Relaxed structures: C2/m NbSb2(20-1) on I41/a BaMoO4(101)

3 cells of NbSb2(20-1) on 2 of BaMoO4(101), with [1-12] along [11-1]; the film is strained by +1.2% and −4.9% in the plane and +1.4% along its normal. The learned potential PET-MAD placed the film on the substrate, for up to three pairs of terminations. DFT then relaxed up to 6 Å on each side of the interface, with the rest of the substrate held and the rest of the film rigid, and the same atoms of each slab alone.

The interface (16 Ba, 16 Mo, 18 Nb, 64 O and 36 Sb atoms), relaxed in r2SCAN+rVV10:
150
Lattice="-2.7941 6.9035 0 -8.3823 -6.9035 0 0 0 50.4" pbc="T T F"
O -6.643 -0.126 7.635
O -1.054 -0.126 7.635
Ba -8.302 1.938 7.758
Ba -2.713 1.938 7.758
O -4.992 -2.453 7.933
O -2.198 4.451 7.933
O -7.763 -3.674 8.505
O -4.969 3.23 8.505
Mo -5.535 -0.971 8.707
Mo -2.741 5.932 8.707
O -9.715 0.104 8.969
O -4.127 0.104 8.969
O -6.934 1.824 9.956
O -1.345 1.824 9.956
Mo -8.382 -3.924 10.125
Mo -5.588 2.98 10.125
O -6.283 -1.331 10.285
O -3.488 5.572 10.285
O -9.041 -2.472 10.9
O -3.452 -2.472 10.9
O -7.056 -4.539 11.132
O -4.262 2.365 11.132
Ba -8.377 0.085 11.398
Ba -2.789 0.085 11.398
Ba -5.588 -2.768 12.67
Ba -2.794 4.136 12.67
O -6.887 1.877 12.913
O -1.299 1.877 12.913
O -10.484 -0.184 13.162
O -4.896 -0.184 13.162
O -7.69 -1.255 13.636
O -2.102 -1.255 13.636
Mo -8.382 -5.654 13.947
Mo -5.588 1.249 13.947
O -7.084 -4.467 14.178
O -4.29 2.437 14.178
O -9.681 -2.825 14.994
O -4.093 -2.825 14.994
Mo -8.382 -1.637 15.225
Mo -2.794 -1.637 15.225
O -6.28 0.867 15.537
O -0.692 0.867 15.537
O -9.074 -0.204 16.011
O -3.486 -0.204 16.011
O -7.084 -2.265 16.259
O -4.29 4.639 16.259
Ba -5.588 -4.524 16.502
Ba -2.794 2.38 16.502
Ba -5.588 -0.506 17.78
Ba -2.794 6.397 17.78
O -9.681 -2.765 18.023
O -4.093 -2.765 18.023
O -7.69 -4.826 18.272
O -4.896 2.078 18.272
O -7.69 1.007 18.746
O -2.102 1.007 18.746
Mo -8.382 -3.393 19.057
Mo -5.588 3.511 19.057
O -7.084 -2.205 19.288
O -4.29 4.699 19.288
O -9.681 -0.563 20.104
O -4.093 -0.563 20.104
Mo -8.382 0.625 20.335
Mo -2.794 0.625 20.335
O -9.074 -3.775 20.647
O -6.28 3.129 20.647
O -6.28 -4.846 21.121
O -3.486 2.058 21.121
O -7.084 -0.003 21.369
O -1.496 -0.003 21.369
Ba -5.588 -2.262 21.612
Ba -2.794 4.642 21.612
Ba -8.378 -5.102 22.888
Ba -5.596 1.807 22.884
O -9.796 -0.533 23.214
O -4.204 -0.52 23.191
O -4.898 4.374 23.349
O -7.704 -2.543 23.374
O -4.867 -3.655 23.973
Mo -2.817 -1.106 24.134
O -2.009 3.211 24.079
Mo -8.406 -1.116 24.161
O -7.115 0.1 24.294
O -1.546 0.127 24.291
O -4.215 1.749 25.24
O -6.997 -5.155 25.262
Mo -5.603 -4.072 25.543
Mo -2.819 2.8 25.61
O -8.949 -1.408 25.797
O -3.363 -1.415 25.767
O -6.164 -2.628 26.376
Ba -5.618 -0.098 26.408
O -3.408 4.264 26.375
Ba -2.867 6.791 26.414
O -7.251 2.021 26.604
O -1.78 1.958 26.773
Sb -4.765 2.464 29.405
Sb -1.933 4.763 29.425
Sb -5.047 -3.097 29.526
Sb -2.291 -0.809 29.502
Sb -7.562 0.176 29.473
Sb -7.832 -5.365 29.551
Nb -7.713 -2.603 30.4
Nb -4.932 -0.3 30.415
Nb -2.132 2 30.352
Nb -3.797 4.237 31.537
Nb -9.389 -0.367 31.582
Nb -6.587 1.946 31.57
Sb -6.45 -4.46 32.097
Sb -3.654 -2.157 32.087
Sb -0.871 0.142 32.062
Sb -9.554 -3.149 32.507
Sb -6.754 -0.837 32.526
Sb -3.953 1.469 32.5
Sb -9.31 -0.519 34.509
Sb -6.516 1.782 34.509
Sb -3.722 4.083 34.509
Sb -6.844 -3.776 34.831
Sb -4.05 -1.475 34.831
Sb -1.256 0.826 34.831
Nb -9.486 -3.293 35.484
Nb -6.692 -0.992 35.484
Nb -3.897 1.309 35.484
Nb -8.38 1.302 36.659
Nb -5.586 3.603 36.659
Nb -2.792 5.905 36.659
Sb -8.227 -5.116 37.312
Sb -5.433 -2.815 37.312
Sb -2.639 -0.514 37.312
Sb -8.553 -1.471 37.635
Sb -5.759 0.83 37.635
Sb -2.965 3.131 37.635
Sb -8.314 1.16 39.604
Sb -5.52 3.462 39.604
Sb -2.726 5.763 39.604
Sb -8.625 -4.388 40.001
Sb -5.831 -2.087 40.001
Sb -3.037 0.214 40.001
Nb -8.492 -1.61 40.564
Nb -5.697 0.692 40.564
Nb -2.903 2.993 40.564
Nb -10.143 0.652 41.694
Nb -7.349 2.953 41.694
Nb -4.555 5.254 41.694
Sb -7.216 -3.418 42.546
Sb -4.422 -1.117 42.546
Sb -1.628 1.185 42.546
Sb -7.566 0.197 42.8
Sb -4.772 2.499 42.8
Sb -1.978 4.8 42.8

The strained slab of C2/m NbSb2(20-1) alone (18 Nb and 36 Sb atoms), relaxed in r2SCAN+rVV10:
54
Lattice="-2.7941 6.9035 0 -8.3823 -6.9035 0 0 0 26.88" pbc="T T F"
Sb -7.573 0.206 6.784
Sb -4.779 2.507 6.784
Sb -1.985 4.808 6.784
Sb -7.893 -5.372 6.892
Sb -5.099 -3.07 6.892
Sb -2.305 -0.769 6.892
Nb -7.758 -2.567 7.766
Nb -4.964 -0.266 7.766
Nb -2.17 2.035 7.766
Nb -9.414 -0.33 8.93
Nb -6.62 1.971 8.93
Nb -3.826 4.272 8.93
Sb -6.482 -4.426 9.449
Sb -3.688 -2.125 9.449
Sb -0.894 0.176 9.449
Sb -9.58 -3.106 9.884
Sb -6.786 -0.805 9.884
Sb -3.992 1.496 9.884
Sb -9.338 -0.487 11.878
Sb -6.544 1.815 11.878
Sb -3.75 4.116 11.878
Sb -6.872 -3.744 12.199
Sb -4.078 -1.442 12.199
Sb -1.284 0.859 12.199
Nb -9.514 -3.261 12.852
Nb -6.72 -0.96 12.852
Nb -3.925 1.342 12.852
Nb -8.408 1.335 14.027
Nb -5.614 3.636 14.027
Nb -2.82 5.937 14.027
Sb -8.255 -5.083 14.681
Sb -5.461 -2.782 14.681
Sb -2.667 -0.481 14.681
Sb -8.581 -1.438 15.003
Sb -5.787 0.863 15.003
Sb -2.993 3.164 15.003
Sb -8.342 1.193 16.973
Sb -5.548 3.494 16.973
Sb -2.754 5.795 16.973
Sb -8.653 -4.355 17.369
Sb -5.859 -2.054 17.369
Sb -3.065 0.247 17.369
Nb -8.519 -1.577 17.932
Nb -5.725 0.724 17.932
Nb -2.931 3.025 17.932
Nb -10.171 0.684 19.062
Nb -7.377 2.986 19.062
Nb -4.583 5.287 19.062
Sb -7.244 -3.385 19.914
Sb -4.45 -1.084 19.914
Sb -1.656 1.217 19.914
Sb -7.594 0.23 20.168
Sb -4.8 2.531 20.168
Sb -2.006 4.832 20.168
